Relaxed structures: I4/mmm Ba4As2O(001) on F-43m InAs(110)

5 cells of Ba4As2O(001) on 5 of InAs(110), with [1-10] along [1-1-2]; the film is strained by +4.3% and −4.7% in the plane and +0.3% along its normal. The learned potential PET-MAD placed the film on the substrate, for up to three pairs of terminations. DFT then relaxed up to 6 Å on each side of the interface, with the rest of the substrate held and the rest of the film rigid, and the same atoms of each slab alone.

The interface (85 As, 60 Ba, 55 In and 15 O atoms), relaxed in r2SCAN+rVV10:
215
Lattice="4.3047 6.0877 0 -12.914 12.1754 0 0 0 61.44" pbc="T T F"
As -6.452 7.81 6.869
As -2.147 7.81 6.869
As 2.158 7.81 6.869
As -10.756 13.897 6.869
As -6.452 13.897 6.869
In 0.003 0.433 7.602
In -4.302 6.521 7.602
In 0.003 6.521 7.602
In -8.607 12.609 7.602
In -4.302 12.609 7.602
In -2.143 3.034 9.181
In -6.447 9.122 9.181
In -2.143 9.122 9.181
In -10.752 15.209 9.181
In -6.447 15.209 9.181
As -4.296 4.554 9.303
As 0.009 4.554 9.303
As -8.6 10.642 9.303
As -4.296 10.642 9.303
As -8.6 16.73 9.303
As -6.453 7.641 11.396
As -2.148 7.641 11.396
As 2.156 7.641 11.396
As -10.758 13.729 11.396
As -6.453 13.729 11.396
In 0.003 0.021 11.455
In -4.301 6.109 11.455
In 0.003 6.109 11.455
In -8.606 12.197 11.455
In -4.301 12.197 11.455
In -2.152 3.044 13.573
In 2.152 3.044 13.573
As -4.305 4.566 13.573
As 0 4.566 13.573
In -6.457 9.132 13.573
In -2.152 9.132 13.573
As -8.609 10.653 13.573
As -4.305 10.653 13.573
In -6.457 15.219 13.573
As -8.609 16.741 13.573
In 0 0 15.725
In -4.305 6.088 15.725
In 0 6.088 15.725
As -6.457 7.61 15.725
As -2.152 7.61 15.725
As 2.152 7.61 15.725
In -8.609 12.175 15.725
In -4.305 12.175 15.725
As -10.762 13.697 15.725
As -6.457 13.697 15.725
In -2.152 3.044 17.877
In 2.152 3.044 17.877
As -4.305 4.566 17.877
As 0 4.566 17.877
In -6.457 9.132 17.877
In -2.152 9.132 17.877
As -8.609 10.653 17.877
As -4.305 10.653 17.877
In -6.457 15.219 17.877
As -8.609 16.741 17.877
In 0 0 20.029
In -4.305 6.088 20.029
In 0 6.088 20.029
As -6.457 7.61 20.029
As -2.152 7.61 20.029
As 2.152 7.61 20.029
In -8.609 12.175 20.029
In -4.305 12.175 20.029
As -10.762 13.697 20.029
As -6.457 13.697 20.029
In -2.152 3.044 22.182
In 2.152 3.044 22.182
As -4.305 4.566 22.182
As 0 4.566 22.182
In -6.457 9.132 22.182
In -2.152 9.132 22.182
As -8.609 10.653 22.182
As -4.305 10.653 22.182
In -6.457 15.219 22.182
As -8.609 16.741 22.182
In -4.348 6.203 24.201
In -0.016 6.119 24.255
As 2.202 7.532 24.251
As -6.501 7.686 24.348
As -10.788 13.605 24.306
As -6.451 13.726 24.324
As -2.165 7.67 24.372
In -8.581 12.145 24.42
In -4.317 12.157 24.409
In -8.609 18.109 24.455
As -4.323 4.409 26.169
In -2.086 3.022 26.32
As 0.123 4.45 26.352
In -6.338 9.362 26.392
In -2.392 9.316 26.482
In -6.367 15.272 26.458
In -10.675 14.909 26.574
As -8.571 10.785 26.731
As -8.664 16.641 26.682
As -4.322 11.019 26.786
In -0.109 6.725 27.587
In -4.041 6.357 27.743
As 2.031 7.796 28.58
As -5.952 7.883 28.576
As -6.461 13.879 28.632
As -2.152 7.81 28.726
In 3.965 6.008 28.92
As -10.993 13.639 28.873
In -8.671 12.448 29.018
In -4.033 13.629 29.445
Ba 0.025 3.809 29.775
Ba -5.647 10.58 30.364
Ba -6.665 15.964 31.082
Ba -5.045 6.19 31.348
Ba 0.104 7.971 31.251
As 3.139 5.422 31.459
As -8.453 12.24 31.637
As -7.997 8.107 31.922
As -2.866 9.479 31.943
As -2.187 4.483 31.953
Ba -11.343 12.561 33.464
Ba 0.576 4.97 33.79
O 0.219 7.494 33.94
Ba -6.413 13.47 33.907
O -6.769 16.086 33.921
O -5.016 6.327 34.046
Ba -5.364 8.843 34.081
Ba -1.506 1.991 34.216
Ba -2.391 6.933 34.168
Ba -3.312 11.814 34.269
Ba -9.283 15.54 34.316
Ba -0.262 9.964 34.393
Ba -8.498 10.473 34.356
O 1.066 2.596 34.485
O -5.881 11.199 34.648
As -1.99 4.468 36.501
As 3.176 5.685 36.501
As -8.016 8.12 36.501
As -2.85 9.338 36.501
As -8.877 12.991 36.501
Ba 1.024 2.642 37.174
Ba -5.003 6.295 37.174
Ba 0.163 7.512 37.174
Ba -5.863 11.165 37.174
Ba -6.724 16.035 37.174
Ba -1.989 4.469 39.764
Ba 3.176 5.686 39.764
Ba -8.016 8.121 39.764
Ba -2.85 9.339 39.764
Ba -8.877 12.991 39.764
As 1.025 2.643 40.439
As -5.002 6.296 40.439
As 0.164 7.513 40.439
As -5.863 11.166 40.439
As -6.724 16.036 40.439
Ba -1.558 2.034 42.794
O -1.989 4.469 42.793
Ba 0.594 5.077 42.795
O 3.176 5.687 42.793
Ba -2.419 6.904 42.794
O -8.016 8.122 42.793
Ba -5.432 8.73 42.795
O -2.85 9.339 42.793
Ba -0.267 9.947 42.795
Ba -8.446 10.557 42.794
Ba -3.28 11.774 42.794
Ba -11.459 12.382 42.795
O -8.877 12.992 42.793
Ba -6.293 13.6 42.795
Ba -9.307 15.427 42.794
As 1.024 2.642 45.151
As -5.003 6.294 45.151
As 0.163 7.512 45.151
As -5.864 11.164 45.151
As -6.725 16.035 45.151
Ba -1.989 4.468 45.824
Ba 3.176 5.686 45.824
Ba -8.016 8.121 45.824
Ba -2.85 9.338 45.824
Ba -8.877 12.991 45.824
Ba 1.024 2.642 48.414
Ba -5.003 6.295 48.414
Ba 0.163 7.512 48.414
Ba -5.864 11.165 48.414
Ba -6.724 16.035 48.414
As -1.989 4.469 49.089
As 3.177 5.687 49.089
As -8.015 8.122 49.089
As -2.85 9.339 49.089
As -8.876 12.992 49.089
Ba 0.606 5.084 51.501
Ba -5.421 8.737 51.501
Ba -0.255 9.954 51.501
Ba -11.447 12.39 51.501
Ba -6.282 13.607 51.501
Ba -1.554 2.034 51.694
Ba -2.415 6.904 51.694
Ba -8.442 10.557 51.694
Ba -3.276 11.775 51.694
Ba -9.303 15.427 51.694
O 1.021 2.644 52.039
O -5.006 6.297 52.039
O 0.16 7.515 52.039
O -5.867 11.167 52.039
O -6.728 16.037 52.039
As -2 4.462 53.871
As 3.166 5.68 53.871
As -8.026 8.115 53.871
As -2.861 9.333 53.871
As -8.887 12.985 53.871
Ba 1.023 2.652 54.594
Ba -5.003 6.304 54.594
Ba 0.163 7.522 54.594
Ba -5.864 11.175 54.594
Ba -6.725 16.045 54.594

The strained slab of I4/mmm Ba4As2O(001) alone (30 As, 60 Ba and 15 O atoms), relaxed in r2SCAN+rVV10:
105
Lattice="4.3047 6.0877 0 -12.914 12.1754 0 0 0 38.4" pbc="T T F"
Ba 0.979 2.617 7.469
Ba -5.146 6.234 7.459
Ba 0.313 7.608 7.456
Ba -5.762 11.247 7.465
Ba -6.741 16.042 7.451
As -2.017 4.409 8.14
As 3.202 5.734 8.077
As -8.054 8.07 8.079
As -2.811 9.429 8.132
As -8.872 13.011 8.155
O 1.028 2.659 10.016
O -5.014 6.318 10.001
O 0.186 7.523 9.998
O -5.851 11.176 10.011
O -6.721 16.049 9.994
Ba -2.413 6.93 10.196
Ba -8.426 10.441 10.258
Ba -9.316 15.57 10.293
Ba -1.539 1.959 10.371
Ba -3.283 11.858 10.386
Ba 0.483 5.061 10.492
Ba -5.331 8.773 10.499
Ba -0.247 9.967 10.511
Ba -11.298 12.436 10.499
Ba -6.435 13.574 10.498
As -1.984 4.482 12.901
As 3.182 5.699 12.901
As -8.01 8.134 12.901
As -2.845 9.352 12.901
As -8.871 13.005 12.901
Ba 1.03 2.656 13.574
Ba -4.997 6.309 13.574
Ba 0.169 7.526 13.574
Ba -5.858 11.179 13.574
Ba -6.719 16.049 13.574
Ba -1.984 4.482 16.164
Ba 3.182 5.7 16.164
Ba -8.01 8.135 16.164
Ba -2.845 9.352 16.164
Ba -8.871 13.005 16.164
As 1.03 2.657 16.839
As -4.996 6.309 16.839
As 0.169 7.527 16.839
As -5.857 11.18 16.839
As -6.718 16.05 16.839
Ba -1.553 2.048 19.194
O -1.983 4.483 19.193
Ba 0.6 5.091 19.195
O 3.182 5.7 19.193
Ba -2.413 6.918 19.194
O -8.01 8.136 19.193
Ba -5.427 8.743 19.195
O -2.844 9.353 19.193
Ba -0.261 9.961 19.195
Ba -8.44 10.571 19.194
Ba -3.274 11.788 19.194
Ba -11.453 12.396 19.195
O -8.871 13.006 19.193
Ba -6.288 13.614 19.195
Ba -9.301 15.441 19.194
As 1.03 2.655 21.551
As -4.997 6.308 21.551
As 0.169 7.526 21.551
As -5.858 11.178 21.551
As -6.719 16.048 21.551
Ba -1.983 4.482 22.224
Ba 3.182 5.7 22.224
Ba -8.01 8.135 22.224
Ba -2.845 9.352 22.224
Ba -8.871 13.005 22.224
Ba 1.03 2.656 24.814
Ba -4.997 6.309 24.814
Ba 0.169 7.526 24.814
Ba -5.858 11.179 24.814
Ba -6.719 16.049 24.814
As -1.983 4.483 25.488
As 3.183 5.701 25.488
As -8.009 8.136 25.488
As -2.844 9.353 25.488
As -8.87 13.006 25.488
Ba 0.612 5.098 27.901
Ba -5.415 8.751 27.901
Ba -0.249 9.968 27.901
Ba -11.441 12.403 27.901
Ba -6.276 13.621 27.901
Ba -1.549 2.048 28.095
Ba -2.41 6.918 28.095
Ba -8.436 10.571 28.095
Ba -3.271 11.789 28.095
Ba -9.297 15.441 28.095
O 1.026 2.658 28.439
O -5 6.311 28.439
O 0.165 7.528 28.439
O -5.861 11.181 28.439
O -6.722 16.051 28.439
As -1.994 4.476 30.271
As 3.171 5.694 30.271
As -8.021 8.129 30.271
As -2.855 9.346 30.271
As -8.882 12.999 30.271
Ba 1.029 2.666 30.994
Ba -4.997 6.318 30.994
Ba 0.168 7.536 30.994
Ba -5.858 11.188 30.994
Ba -6.719 16.058 30.994
